Relaxed structures: P41212 TeO2(110) on Pm-3m Ca3BiN(110)

2 cells of TeO2(110) on 3 of Ca3BiN(110), with [1-10] along [1-10]; the film is strained by +2.1% and −3.8% in the plane and +1.2% along its normal. The learned potential PET-MAD placed the film on the substrate, for up to three pairs of terminations. DFT then relaxed up to 6 Å on each side of the interface, with the rest of the substrate held and the rest of the film rigid, and the same atoms of each slab alone.

The interface (21 Bi, 63 Ca, 21 N, 96 O and 48 Te atoms), relaxed in r2SCAN+rVV10:
249
Lattice="0 6.897 0 -14.6308 0 0 0 0 60.48" pbc="T T F"
Ca -12.195 5.337 7.571
Ca -7.319 5.337 7.571
Ca -2.442 5.337 7.571
Ca -9.753 3.282 8.89
Ca -4.876 3.282 8.89
Ca 0.001 3.282 8.89
N -12.196 3.603 8.93
N -7.319 3.603 8.93
N -2.442 3.603 8.93
Bi -9.756 6.813 8.924
Bi -4.879 6.813 8.924
Bi -0.002 6.813 8.924
Ca -12.191 1.623 10.454
Ca -7.314 1.623 10.454
Ca -2.437 1.623 10.454
Ca -12.191 5.089 10.762
Ca -7.314 5.089 10.762
Ca -2.437 5.089 10.762
Ca -9.753 0.014 12.345
Ca -4.876 0.014 12.345
Ca 0.001 0.014 12.345
N -12.194 0.005 12.362
N -7.317 0.005 12.362
N -2.44 0.005 12.362
Bi -9.756 3.398 12.36
Bi -4.88 3.398 12.36
Bi -0.003 3.398 12.36
Ca -12.192 1.724 14.052
Ca -7.315 1.724 14.052
Ca -2.438 1.724 14.052
Ca -12.192 5.173 14.052
Ca -7.315 5.173 14.052
Ca -2.438 5.173 14.052
Bi -9.754 0 15.777
Bi -4.877 0 15.777
Bi 0 0 15.777
N -12.192 3.449 15.777
Ca -9.754 3.449 15.777
N -7.315 3.449 15.777
Ca -4.877 3.449 15.777
N -2.438 3.449 15.777
Ca 0 3.449 15.777
Ca -12.192 1.724 17.501
Ca -7.315 1.724 17.501
Ca -2.438 1.724 17.501
Ca -12.192 5.173 17.501
Ca -7.315 5.173 17.501
Ca -2.438 5.173 17.501
N -12.192 0 19.225
Ca -9.754 0 19.225
N -7.315 0 19.225
Ca -4.877 0 19.225
N -2.438 0 19.225
Ca 0 0 19.225
Bi -9.754 3.449 19.225
Bi -4.877 3.449 19.225
Bi 0 3.449 19.225
Ca -12.192 1.724 20.949
Ca -7.315 1.724 20.949
Ca -2.438 1.724 20.949
Ca -12.192 5.173 20.949
Ca -7.315 5.173 20.949
Ca -2.438 5.173 20.949
Bi -9.754 0 22.674
Bi -4.877 0 22.674
Bi 0 0 22.674
N -12.192 3.449 22.674
Ca -9.754 3.449 22.674
N -7.315 3.449 22.674
Ca -4.877 3.449 22.674
N -2.438 3.449 22.674
Ca 0 3.449 22.674
Ca -12.192 1.724 24.398
Ca -7.315 1.724 24.398
Ca -2.438 1.724 24.398
Ca -12.192 5.173 24.398
Ca -7.315 5.173 24.398
Ca -2.438 5.173 24.398
N -12.206 0.026 26.085
Ca -9.732 0.042 26.144
Bi -14.624 3.442 26.089
Bi -4.882 3.431 26.085
Bi -9.745 3.461 26.064
Ca -4.91 6.842 26.065
N -2.413 6.837 26.082
Ca -14.608 6.873 26.061
N -7.304 6.896 26.104
Ca -2.454 1.655 27.676
Ca -2.45 5.117 27.877
Ca -12.144 5.267 27.894
Ca -7.252 1.735 28.007
Ca -12.201 1.757 27.958
Ca -7.33 5.22 27.982
Bi -4.749 0.09 29.321
N -2.431 3.265 29.254
N -12.19 3.592 29.379
Ca -9.743 3.405 29.487
N -7.352 3.479 29.548
Bi -14.589 6.861 29.515
Bi -9.762 6.893 29.538
Ca -14.562 3.508 29.604
Ca -4.988 3.695 29.852
Te -2.41 2.215 30.904
O -0.929 3.241 31.59
O -9.937 3.093 31.684
O -3.815 3.241 31.673
Ca -12.044 4.159 31.689
O -12.375 1.869 31.934
Te -5.68 6.299 31.985
Ca -7.704 3.455 32.162
Te -14.018 0.308 32.523
Te -10.617 1.487 32.498
O -12.502 6.108 32.754
Ca -2.387 4.409 33.066
O -4.159 6.069 33.242
O -7.609 5.19 33.522
O -0.547 5.879 33.455
O -8.478 2.141 33.999
O -11.085 2.684 34.048
O -1.2 2.561 34.374
O -3.93 3.082 34.46
O -10.235 0.201 34.914
O -2.868 0.581 35.255
O -2.218 4.928 35.328
Te -7.972 5.717 35.291
Te -9.663 2.459 35.424
O -9.442 4.43 35.412
Te -4.29 6.195 35.423
O -12.997 0.452 35.498
O -5.711 0.559 35.481
Te -6.138 2.638 35.54
Te -11.649 6.053 35.537
Te -2.582 2.557 35.631
Te -13.619 2.706 35.617
Te -0.736 6.061 35.581
O -14.061 4.677 35.884
O -6.571 4.644 36.016
O -7.619 2.179 36.721
O -12.167 3.015 36.825
O -0.194 2.072 36.91
O -4.882 2.823 36.927
O -11.309 6.391 37.454
O -3.977 6.389 37.534
O -1.136 5.725 37.649
O -8.494 5.736 37.673
O -9.526 1.232 38.616
O -2.211 1.232 38.616
O -10.321 3.955 38.612
O -3.005 3.955 38.612
Te -9.922 6.046 38.793
Te -2.606 6.046 38.793
Te -8.091 2.452 38.927
Te -0.776 2.452 38.927
Te -11.756 2.739 38.926
Te -4.441 2.739 38.926
Te -13.581 6.044 39.094
Te -6.265 6.044 39.094
O -14.035 1.221 39.337
O -6.719 1.221 39.337
O -13.133 3.967 39.33
O -5.818 3.967 39.33
O -7.674 5.579 40.278
O -0.358 5.579 40.278
O -12.17 6.495 40.282
O -4.855 6.495 40.282
O -8.507 2.294 40.998
O -1.192 2.294 40.998
O -11.334 2.897 40.999
O -4.019 2.897 40.999
O -10.321 0.507 42.031
O -3.005 0.507 42.031
O -9.526 4.681 42.034
O -2.211 4.681 42.034
Te -9.922 2.597 42.212
Te -2.606 2.597 42.212
Te -8.091 5.901 42.345
Te -0.776 5.901 42.345
Te -11.756 6.188 42.345
Te -4.441 6.188 42.345
Te -13.581 2.595 42.512
Te -6.265 2.595 42.512
O -13.133 0.518 42.748
O -5.818 0.518 42.748
O -14.035 4.67 42.756
O -6.719 4.67 42.756
O -7.674 2.13 43.696
O -0.358 2.13 43.696
O -12.17 3.046 43.701
O -4.855 3.046 43.701
O -8.507 5.743 44.416
O -1.192 5.743 44.416
O -11.334 6.345 44.417
O -4.019 6.345 44.417
O -10.321 3.955 45.449
O -3.005 3.955 45.449
O -9.526 1.232 45.453
O -2.211 1.232 45.453
Te -9.922 6.046 45.63
Te -2.606 6.046 45.63
Te -8.091 2.452 45.764
Te -0.776 2.452 45.764
Te -11.756 2.739 45.763
Te -4.441 2.739 45.763
Te -13.581 6.044 45.931
Te -6.265 6.044 45.931
O -14.035 1.221 46.174
O -6.719 1.221 46.174
O -13.133 3.967 46.167
O -5.818 3.967 46.167
O -12.134 6.396 47.113
O -4.819 6.396 47.113
O -7.646 5.647 47.172
O -0.331 5.647 47.172
O -8.575 2.348 47.803
O -1.26 2.348 47.803
O -11.366 2.998 47.825
O -4.05 2.998 47.825
O -10.36 0.61 48.863
O -3.044 0.61 48.863
O -9.563 4.793 48.856
O -2.247 4.793 48.856
Te -9.966 2.689 49.082
Te -2.651 2.689 49.082
Te -8.111 5.979 49.208
Te -0.795 5.979 49.208
Te -11.787 6.307 49.234
Te -4.471 6.307 49.234
Te -13.436 2.744 49.278
Te -6.12 2.744 49.278
O -13.195 0.65 49.367
O -5.879 0.65 49.367
O -14.065 4.778 49.711
O -6.75 4.778 49.711
O -12.019 3.062 50.41
O -4.703 3.062 50.41
O -7.505 2.229 50.61
O -0.19 2.229 50.61
O -8.688 5.852 51.32
O -1.372 5.852 51.32
O -11.452 6.663 51.331
O -4.137 6.663 51.331
O -9.567 1.676 52.233
O -2.252 1.676 52.233
Te -9.948 6.661 52.421
Te -2.633 6.661 52.421
Te -7.75 2.43 52.512
Te -0.434 2.43 52.512
O -14.316 0.968 53.243
O -7 0.968 53.243

The strained slab of P41212 TeO2(110) alone (96 O and 48 Te atoms), relaxed in r2SCAN+rVV10:
144
Lattice="0 6.897 0 -14.6308 0 0 0 0 35.84" pbc="T T F"
O -3.417 3.976 7.062
O -12.954 3.416 7.491
Te -4.136 2.479 7.721
Te -11.86 1.951 7.789
Te -6.328 5.105 7.779
Te -13.352 5.509 7.815
O -13.278 0.752 7.987
O -5.947 3.189 7.959
O -7.882 5.044 8.765
O -11.87 5.523 8.932
O -5.162 5.957 8.928
O -0.148 5.251 8.954
O -11.402 2.288 9.598
O -3.979 2.608 9.629
O -8.529 1.656 9.711
O -1.201 1.773 9.75
O -3.201 0.107 10.625
O -2.242 4.24 10.646
O -9.641 4.083 10.706
O -10.351 6.785 10.73
Te -9.864 1.963 10.903
Te -2.549 2.144 10.915
Te -8.24 5.321 10.939
Te -0.833 5.434 10.984
Te -4.519 5.737 11.043
Te -6.396 2.047 11.118
Te -13.728 2.095 11.127
Te -11.791 5.602 11.06
O -13.203 6.861 11.189
O -6.834 4.095 11.281
O -14.157 4.145 11.443
O -5.978 6.87 11.451
O -7.826 1.694 12.333
O -0.451 1.621 12.37
O -12.336 2.445 12.378
O -5.036 2.477 12.375
O -8.635 5.255 13.024
O -1.302 5.259 13.071
O -11.453 5.946 13.121
O -4.11 5.923 13.072
O -9.621 0.764 14.115
O -2.306 0.764 14.115
O -10.416 3.487 14.111
O -3.1 3.487 14.111
Te -10.017 5.577 14.292
Te -2.701 5.577 14.292
Te -8.187 1.984 14.425
Te -0.871 1.984 14.425
Te -11.851 2.271 14.425
Te -4.536 2.271 14.425
Te -13.676 5.575 14.593
Te -6.361 5.575 14.593
O -14.13 0.753 14.836
O -6.814 0.753 14.836
O -13.228 3.499 14.829
O -5.913 3.499 14.829
O -7.769 5.11 15.777
O -0.454 5.11 15.777
O -12.265 6.026 15.781
O -4.95 6.026 15.781
O -8.602 1.826 16.497
O -1.287 1.826 16.497
O -11.429 2.428 16.498
O -4.114 2.428 16.498
O -10.416 0.039 17.53
O -3.1 0.039 17.53
O -9.621 4.213 17.533
O -2.306 4.213 17.533
Te -10.017 2.129 17.711
Te -2.701 2.129 17.711
Te -8.187 5.433 17.844
Te -0.871 5.433 17.844
Te -11.851 5.72 17.844
Te -4.536 5.72 17.844
Te -13.676 2.127 18.011
Te -6.361 2.127 18.011
O -13.228 0.05 18.247
O -5.913 0.05 18.247
O -14.13 4.202 18.255
O -6.814 4.202 18.255
O -7.769 1.662 19.195
O -0.454 1.662 19.195
O -12.265 2.578 19.2
O -4.95 2.578 19.2
O -8.602 5.274 19.915
O -1.287 5.274 19.915
O -11.429 5.877 19.916
O -4.114 5.877 19.916
O -10.416 3.487 20.948
O -3.1 3.487 20.948
O -9.621 0.764 20.952
O -2.306 0.764 20.952
Te -10.017 5.577 21.129
Te -2.701 5.577 21.129
Te -8.187 1.984 21.262
Te -0.871 1.984 21.262
Te -11.851 2.271 21.262
Te -4.536 2.271 21.262
Te -13.676 5.575 21.43
Te -6.361 5.575 21.43
O -14.13 0.753 21.673
O -6.814 0.753 21.673
O -13.228 3.499 21.666
O -5.913 3.499 21.666
O -12.229 5.927 22.612
O -4.914 5.927 22.612
O -7.741 5.178 22.671
O -0.426 5.178 22.671
O -8.67 1.88 23.302
O -1.355 1.88 23.302
O -11.461 2.529 23.324
O -4.145 2.529 23.324
O -10.455 0.142 24.362
O -3.139 0.142 24.362
O -9.658 4.325 24.355
O -2.343 4.325 24.355
Te -10.061 2.221 24.581
Te -2.746 2.221 24.581
Te -8.206 5.511 24.707
Te -0.89 5.511 24.707
Te -11.882 5.838 24.733
Te -4.566 5.838 24.733
Te -13.531 2.275 24.777
Te -6.215 2.275 24.777
O -13.29 0.182 24.866
O -5.974 0.182 24.866
O -14.161 4.31 25.21
O -6.845 4.31 25.21
O -12.114 2.594 25.909
O -4.799 2.594 25.909
O -7.601 1.761 26.109
O -0.285 1.761 26.109
O -8.783 5.383 26.819
O -1.468 5.383 26.819
O -11.547 6.195 26.83
O -4.232 6.195 26.83
O -9.662 1.208 27.732
O -2.347 1.208 27.732
Te -10.044 6.193 27.92
Te -2.728 6.193 27.92
Te -7.845 1.962 28.011
Te -0.529 1.962 28.011
O -14.411 0.5 28.742
O -7.096 0.5 28.742

The interface (21 Bi, 63 Ca, 21 N, 96 O and 48 Te atoms), relaxed in r2SCAN+rVV10:
249
Lattice="0 6.897 0 -14.6308 0 0 0 0 60.48" pbc="T T F"
Ca -12.195 5.337 7.8
Ca -7.319 5.337 7.8
Ca -2.442 5.337 7.8
Ca -9.753 3.282 9.118
Ca -4.876 3.282 9.118
Ca 0.001 3.282 9.118
N -12.196 3.603 9.158
N -7.319 3.603 9.158
N -2.442 3.603 9.158
Bi -9.756 6.813 9.152
Bi -4.879 6.813 9.152
Bi -0.002 6.813 9.152
Ca -12.191 1.623 10.682
Ca -7.314 1.623 10.682
Ca -2.437 1.623 10.682
Ca -12.191 5.089 10.99
Ca -7.314 5.089 10.99
Ca -2.437 5.089 10.99
N -12.194 0.005 12.59
Ca -9.753 0.014 12.573
N -7.317 0.005 12.59
Ca -4.876 0.014 12.573
N -2.44 0.005 12.59
Ca 0.001 0.014 12.573
Bi -9.756 3.398 12.588
Bi -4.88 3.398 12.588
Bi -0.003 3.398 12.588
Ca -12.192 1.724 14.281
Ca -7.315 1.724 14.281
Ca -2.438 1.724 14.281
Ca -12.192 5.173 14.281
Ca -7.315 5.173 14.281
Ca -2.438 5.173 14.281
Bi -9.754 0 16.005
Bi -4.877 0 16.005
Bi 0 0 16.005
N -12.192 3.449 16.005
Ca -9.754 3.449 16.005
N -7.315 3.449 16.005
Ca -4.877 3.449 16.005
N -2.438 3.449 16.005
Ca 0 3.449 16.005
Ca -12.192 1.724 17.729
Ca -7.315 1.724 17.729
Ca -2.438 1.724 17.729
Ca -12.192 5.173 17.729
Ca -7.315 5.173 17.729
Ca -2.438 5.173 17.729
N -12.192 0 19.453
Ca -9.754 0 19.453
N -7.315 0 19.453
Ca -4.877 0 19.453
N -2.438 0 19.453
Ca 0 0 19.453
Bi -9.754 3.449 19.453
Bi -4.877 3.449 19.453
Bi 0 3.449 19.453
Ca -12.192 1.724 21.178
Ca -7.315 1.724 21.178
Ca -2.438 1.724 21.178
Ca -12.192 5.173 21.178
Ca -7.315 5.173 21.178
Ca -2.438 5.173 21.178
Bi -9.754 0 22.902
Bi -4.877 0 22.902
Bi 0 0 22.902
N -12.192 3.449 22.902
Ca -9.754 3.449 22.902
N -7.315 3.449 22.902
Ca -4.877 3.449 22.902
N -2.438 3.449 22.902
Ca 0 3.449 22.902
Ca -12.192 1.724 24.626
Ca -7.315 1.724 24.626
Ca -2.438 1.724 24.626
Ca -12.192 5.173 24.626
Ca -7.315 5.173 24.626
Ca -2.438 5.173 24.626
N -12.199 0.002 26.313
Ca -9.754 0.026 26.284
N -7.313 0.015 26.262
Bi -9.74 3.467 26.291
Bi -4.859 3.452 26.27
Ca -4.871 6.884 26.296
N -2.449 6.885 26.346
Ca -0.012 6.885 26.339
Bi -0.037 3.458 26.376
Ca -2.552 1.734 27.96
Ca -7.182 5.203 28.034
Ca -7.207 1.769 28.127
Ca -12.152 5.152 28.129
Ca -12.175 1.77 28.199
Ca -2.54 5.13 28.263
Bi -9.662 6.896 29.419
Bi -0.021 0.044 29.596
N -7.246 3.581 29.564
Bi -4.889 6.874 29.598
N -12.05 3.491 29.703
Ca -9.623 3.557 29.865
N -2.691 3.133 30.017
Ca -14.32 3.519 30.385
Ca -5.202 3.293 30.539
Te -2.228 1.487 31.062
O -9.859 2.225 31.723
Ca -7.238 5.838 31.694
O -0.904 2.493 32.101
O -9.279 4.636 32.055
O -13.56 4.74 32.112
Te -10.17 0.345 32.26
Ca -11.588 3.716 32.489
Ca -2.532 4.057 32.613
O -4.905 4.604 32.579
O -1.496 5.988 32.555
Te -14.314 6.344 32.672
Te -8.315 3.067 32.836
O -8.416 0.468 32.916
O -11.272 1.68 33.732
O -3.461 2.239 33.721
O -7.208 5.061 33.906
Te -5.425 4.881 34.378
O -11.694 4.952 34.426
O -5.134 6.888 34.369
O -14.509 5.518 34.555
O -6.239 2.772 35.079
Te -4.029 1.383 35.255
O -13.508 3.04 35.283
O -2.502 0.249 35.631
O -12.801 0.346 35.616
Te -11.334 1.592 35.655
Te -13.01 5.174 35.712
Te -7.647 1.781 35.827
Te -0.24 1.852 35.789
O -9.937 0.305 35.865
Te -9.388 5.148 35.88
Te -2.149 5.143 35.89
O -1.641 3.063 36.081
O -8.975 3.044 36.237
O -10.803 4.783 37.09
O -3.556 4.82 37.082
O -8.029 5.618 37.08
O -0.784 5.615 37.089
O -14.481 1.95 37.701
O -7.168 1.964 37.709
O -11.665 1.275 37.943
O -4.373 1.266 37.937
O -12.717 3.715 38.864
O -5.402 3.715 38.864
O -13.511 6.438 38.86
O -6.196 6.438 38.86
Te -13.113 1.631 39.041
Te -5.797 1.631 39.041
Te -11.282 4.935 39.174
Te -3.967 4.935 39.174
Te -7.631 5.222 39.174
Te -0.316 5.222 39.174
Te -9.456 1.629 39.341
Te -2.141 1.629 39.341
O -9.91 3.704 39.585
O -2.595 3.704 39.585
O -9.009 6.45 39.577
O -1.693 6.45 39.577
O -10.865 1.164 40.525
O -3.549 1.164 40.525
O -8.046 2.08 40.53
O -0.73 2.08 40.53
O -11.698 4.777 41.245
O -4.383 4.777 41.245
O -14.525 5.379 41.246
O -7.21 5.379 41.246
O -12.717 0.267 42.282
O -5.402 0.267 42.282
O -13.511 2.99 42.278
O -6.196 2.99 42.278
Te -13.113 5.08 42.459
Te -5.797 5.08 42.459
Te -11.282 1.487 42.593
Te -3.967 1.487 42.593
Te -7.631 1.774 42.592
Te -0.316 1.774 42.592
Te -9.456 5.078 42.76
Te -2.141 5.078 42.76
O -9.91 0.256 43.003
O -2.595 0.256 43.003
O -9.009 3.001 42.996
O -1.693 3.001 42.996
O -10.865 4.613 43.944
O -3.549 4.613 43.944
O -8.046 5.529 43.948
O -0.73 5.529 43.948
O -11.698 1.329 44.664
O -4.383 1.329 44.664
O -14.525 1.931 44.665
O -7.21 1.931 44.665
O -12.717 3.715 45.7
O -5.402 3.715 45.7
O -13.511 6.438 45.697
O -6.196 6.438 45.697
Te -13.113 1.631 45.878
Te -5.797 1.631 45.878
Te -11.282 4.935 46.011
Te -3.967 4.935 46.011
Te -7.631 5.222 46.011
Te -0.316 5.222 46.011
Te -9.456 1.629 46.178
Te -2.141 1.629 46.178
O -9.91 3.704 46.422
O -2.595 3.704 46.422
O -9.009 6.45 46.414
O -1.693 6.45 46.414
O -10.916 1.203 47.316
O -3.6 1.203 47.316
O -8.101 2.006 47.45
O -0.786 2.006 47.45
O -11.757 4.843 48.056
O -4.442 4.843 48.056
O -14.555 5.498 48.103
O -7.24 5.498 48.103
O -13.514 3.06 49.054
O -6.199 3.06 49.054
O -12.643 0.351 49.282
O -5.328 0.351 49.282
Te -13.145 5.11 49.344
Te -5.829 5.11 49.344
Te -11.161 1.529 49.408
Te -3.845 1.529 49.408
Te -7.548 1.794 49.532
Te -0.233 1.794 49.532
Te -9.263 5.117 49.553
Te -1.948 5.117 49.553
O -9.771 0.279 49.695
O -2.456 0.279 49.695
O -8.918 3.023 49.958
O -1.603 3.023 49.958
O -7.913 5.522 50.717
O -0.598 5.522 50.717
O -10.807 4.768 50.856
O -3.492 4.768 50.856
O -11.222 1.611 51.537
O -3.907 1.611 51.537
O -14.148 1.921 51.589
O -6.832 1.921 51.589
O -12.645 6.354 52.443
O -5.33 6.354 52.443
Te -12.69 1.601 52.687
Te -5.374 1.601 52.687
Te -11.205 5.162 52.68
Te -3.889 5.162 52.68
O -12.302 3.699 53.058
O -4.987 3.699 53.058

The strained slab of P41212 TeO2(110) alone (96 O and 48 Te atoms), relaxed in r2SCAN+rVV10:
144
Lattice="0 6.897 0 -14.6308 0 0 0 0 34.56" pbc="T T F"
O -8.807 6.577 6.858
O -1.493 6.576 6.857
Te -9.244 1.764 7.217
Te -1.929 1.763 7.217
Te -7.76 5.09 7.216
Te -0.445 5.09 7.215
O -9.205 3.917 7.378
O -1.89 3.916 7.378
O -10.686 1.457 8.319
O -3.371 1.457 8.319
O -7.779 1.816 8.355
O -0.464 1.815 8.355
O -7.386 5.444 9.043
O -0.071 5.444 9.043
O -11.837 4.763 9.124
O -4.522 4.765 9.126
O -12.828 0.361 9.965
O -5.512 0.362 9.965
O -13.646 3.08 10.237
O -6.331 3.08 10.238
Te -13.146 5.133 10.321
Te -5.832 5.133 10.322
Te -11.443 1.567 10.386
Te -4.127 1.568 10.385
Te -7.725 1.832 10.487
Te -0.409 1.832 10.487
Te -9.705 5.149 10.548
Te -2.389 5.149 10.548
O -9.182 3.029 10.63
O -1.866 3.029 10.63
O -10.121 0.288 10.846
O -2.807 0.288 10.845
O -11.097 4.688 11.769
O -3.782 4.689 11.769
O -8.326 5.49 11.806
O -1.01 5.49 11.806
O -11.969 1.399 12.451
O -4.654 1.399 12.451
O -7.464 2.099 12.565
O -0.148 2.099 12.565
O -12.933 3.816 13.546
O -5.618 3.816 13.546
O -13.728 6.539 13.543
O -6.412 6.539 13.543
Te -13.329 1.732 13.724
Te -6.013 1.732 13.724
Te -11.498 5.035 13.857
Te -4.183 5.035 13.857
Te -7.847 5.323 13.857
Te -0.532 5.323 13.857
Te -9.672 1.73 14.024
Te -2.357 1.73 14.024
O -10.126 3.804 14.268
O -2.811 3.804 14.268
O -9.225 6.55 14.26
O -1.909 6.55 14.26
O -11.081 1.265 15.208
O -3.766 1.265 15.208
O -8.262 2.181 15.213
O -0.946 2.181 15.213
O -11.914 4.878 15.928
O -4.599 4.878 15.928
O -7.426 5.48 15.929
O -0.11 5.48 15.929
O -12.933 0.367 16.965
O -5.618 0.367 16.965
O -13.728 3.09 16.961
O -6.412 3.09 16.961
Te -13.329 5.18 17.142
Te -6.013 5.18 17.142
Te -11.498 1.587 17.275
Te -4.183 1.587 17.275
Te -7.847 1.874 17.275
Te -0.532 1.874 17.275
Te -9.672 5.178 17.443
Te -2.357 5.178 17.443
O -10.126 0.356 17.686
O -2.811 0.356 17.686
O -9.225 3.102 17.679
O -1.909 3.102 17.679
O -11.081 4.713 18.627
O -3.766 4.713 18.627
O -8.262 5.629 18.631
O -0.946 5.629 18.631
O -11.914 1.429 19.347
O -4.599 1.429 19.347
O -7.426 2.031 19.348
O -0.11 2.031 19.348
O -12.933 3.816 20.383
O -5.618 3.816 20.383
O -13.728 6.539 20.38
O -6.412 6.539 20.38
Te -13.329 1.732 20.561
Te -6.013 1.732 20.561
Te -11.498 5.035 20.694
Te -4.183 5.035 20.694
Te -7.847 5.323 20.694
Te -0.532 5.323 20.694
Te -9.672 1.73 20.861
Te -2.357 1.73 20.861
O -10.126 3.804 21.105
O -2.811 3.804 21.105
O -9.225 6.55 21.097
O -1.909 6.55 21.097
O -11.132 1.303 21.999
O -3.816 1.303 21.999
O -8.317 2.107 22.133
O -1.002 2.107 22.133
O -11.973 4.944 22.738
O -4.658 4.944 22.738
O -7.456 5.599 22.786
O -0.14 5.599 22.786
O -13.73 3.161 23.737
O -6.415 3.161 23.737
O -12.86 0.451 23.964
O -5.544 0.451 23.964
Te -13.361 5.21 24.027
Te -6.045 5.21 24.027
Te -11.377 1.63 24.091
Te -4.061 1.63 24.091
Te -7.764 1.895 24.215
Te -0.449 1.895 24.215
Te -9.479 5.217 24.236
Te -2.164 5.217 24.236
O -9.988 0.38 24.377
O -2.672 0.38 24.377
O -9.135 3.123 24.641
O -1.819 3.123 24.641
O -8.129 5.622 25.4
O -0.814 5.622 25.4
O -11.024 4.868 25.539
O -3.708 4.868 25.539
O -11.438 1.711 26.22
O -4.123 1.711 26.22
O -14.364 2.021 26.272
O -7.048 2.021 26.272
O -12.861 6.454 27.126
O -5.546 6.454 27.126
Te -12.906 1.701 27.37
Te -5.59 1.701 27.37
Te -11.421 5.262 27.363
Te -4.105 5.262 27.363
O -12.518 3.8 27.741
O -5.203 3.8 27.741
